Relaxed surfaces of HfTiSc2Ir4 (Immm)

Miller indices refer to the conventional cell with roughly a = 6.9 Å, b = 6.2 Å, c = 6.1 Å. A slab's termination, or an adsorbate's site, needn't be the most stable one. Unless it was free, the lattice is the bulk crystal's, which may come from another functional.

A (110) slab (2 Hf, 8 Ir, 4 Sc and 2 Ti atoms), relaxed in r2SCAN with the first 8 atoms held:
16
Lattice="5.5555 0 0 -2.1546 5.1207 0 0 0 21.9" pbc="T T F"
Hf 0 0 9.8
Ir 2.778 0 9.8
Ir -1.077 2.56 9.8
Ti 1.7 2.56 9.8
Ir 0.639 1.42 12.1
Sc 3.417 1.42 12.1
Sc -0.438 3.981 12.1
Ir 2.339 3.981 12.1
Sc 3.669 1.253 7.438
Sc -0.243 3.851 7.444
Ir 0.909 1.324 7.756
Ir 2.533 3.769 7.756
Ir 2.564 0.145 14.228
Ir 4.262 2.701 14.228
Ti 5.35 0.137 14.302
Hf 1.484 2.704 14.449

A (110) slab (2 Hf, 8 Ir, 4 Sc and 2 Ti atoms), relaxed in r2SCAN with the first 8 atoms held:
16
Lattice="5.5555 0 0 -2.1546 5.1207 0 0 0 21.9" pbc="T T F"
Sc 3.669 1.253 6.188
Sc -0.243 3.851 6.194
Ir 0.909 1.324 6.506
Ir 2.533 3.769 6.506
Hf 0 0 8.55
Ir 2.778 0 8.55
Ir -1.077 2.56 8.55
Ti 1.7 2.56 8.55
Ir 0.847 1.283 10.923
Sc 3.611 1.291 10.86
Sc -0.215 3.833 10.859
Ir 2.546 3.843 10.923
Ir 2.776 0.002 13.004
Ir 4.476 2.561 13.004
Ti -2.152 5.119 13.087
Hf 1.696 2.563 13.246

A (110) slab (2 Hf, 8 Ir, 4 Sc and 2 Ti atoms), relaxed in r2SCAN with the first 8 atoms held:
16
Lattice="5.5555 0 0 -2.1546 5.1207 0 0 0 21.9" pbc="T T F"
Hf 1.484 2.704 6.201
Ti 5.35 0.137 6.348
Ir 2.564 0.145 6.422
Ir 4.262 2.701 6.422
Ir 0.639 1.42 8.55
Sc 3.417 1.42 8.55
Sc -0.438 3.981 8.55
Ir 2.339 3.981 8.55
Ir 2.567 0.14 10.883
Hf 5.344 0.14 10.869
Ti 1.487 2.702 10.921
Ir 4.268 2.701 10.883
Ir 0.669 1.471 12.932
Ir 2.305 3.934 12.932
Sc 3.438 1.406 13.244
Sc -0.465 3.998 13.244

A (110) slab with C added as an adsorbate (1 C, 2 Hf, 8 Ir, 4 Sc and 2 Ti atoms), relaxed in r2SCAN with the first 8 atoms held:
17
Lattice="5.5555 0 0 -2.1546 5.1207 0 0 0 21.9" pbc="T T F"
Sc 3.669 1.253 6.188
Sc -0.243 3.851 6.194
Ir 0.909 1.324 6.506
Ir 2.533 3.769 6.506
Hf 0 0 8.55
Ir 2.778 0 8.55
Ir -1.077 2.56 8.55
Ti 1.7 2.56 8.55
Sc -0.2 3.823 10.773
Sc 3.622 1.284 10.915
Ir 0.86 1.275 10.967
Ir 2.56 3.834 10.967
Ti 5.508 0.031 13.136
Ir -1 2.807 13.129
Ir 0.426 4.954 13.129
Hf 1.713 2.552 13.274
C 3.703 1.231 13.552

A (110) slab with C added as an adsorbate (1 C, 2 Hf, 8 Ir, 4 Sc and 2 Ti atoms), relaxed in r2SCAN with the first 8 atoms held:
17
Lattice="5.5555 0 0 -2.1546 5.1207 0 0 0 21.9" pbc="T T F"
Hf 1.484 2.704 6.201
Ti 5.35 0.137 6.348
Ir 2.564 0.145 6.422
Ir 4.262 2.701 6.422
Ir 0.639 1.42 8.55
Sc 3.417 1.42 8.55
Sc -0.438 3.981 8.55
Ir 2.339 3.981 8.55
Ti 1.489 2.7 10.784
Ir 2.567 0.14 10.944
Hf 5.345 0.141 10.898
Ir 4.266 2.701 10.943
Ir 0.746 1.584 13
Ir 2.229 3.82 13
Sc 3.419 1.42 13.296
Sc -0.444 3.984 13.297
C 5.341 0.142 13.66

A (110) slab with O added as an adsorbate (2 Hf, 8 Ir, 1 O, 4 Sc and 2 Ti atoms), relaxed in r2SCAN with the first 8 atoms held:
17
Lattice="5.5555 0 0 -2.1546 5.1207 0 0 0 21.9" pbc="T T F"
Sc 3.669 1.253 6.188
Sc -0.243 3.851 6.194
Ir 0.909 1.324 6.506
Ir 2.533 3.769 6.506
Hf 0 0 8.55
Ir 2.778 0 8.55
Ir -1.077 2.56 8.55
Ti 1.7 2.56 8.55
Ir 0.878 1.286 10.865
Sc 3.654 1.274 10.863
Sc -0.195 3.814 10.855
Ir 2.582 3.827 10.902
Ir 2.749 0.004 12.948
Ir -0.808 2.366 13.035
Ti -2.022 5.052 13.16
Hf 1.831 2.55 13.259
O 3.339 3.499 14.223

A (110) slab with O added as an adsorbate (2 Hf, 8 Ir, 1 O, 4 Sc and 2 Ti atoms), relaxed in r2SCAN with the first 8 atoms held:
17
Lattice="5.5555 0 0 -2.1546 5.1207 0 0 0 21.9" pbc="T T F"
Hf 1.484 2.704 6.201
Ti 5.35 0.137 6.348
Ir 2.564 0.145 6.422
Ir 4.262 2.701 6.422
Ir 0.639 1.42 8.55
Sc 3.417 1.42 8.55
Sc -0.438 3.981 8.55
Ir 2.339 3.981 8.55
Ir 2.635 0.102 10.887
Hf 5.417 0.101 10.864
Ir 4.368 2.645 10.865
Ti 1.55 2.651 10.902
Ir 0.912 1.297 12.935
Ir 2.403 3.838 12.854
Sc 3.607 1.315 13.329
Sc -0.34 3.861 13.315
O -0.419 2.136 14.285
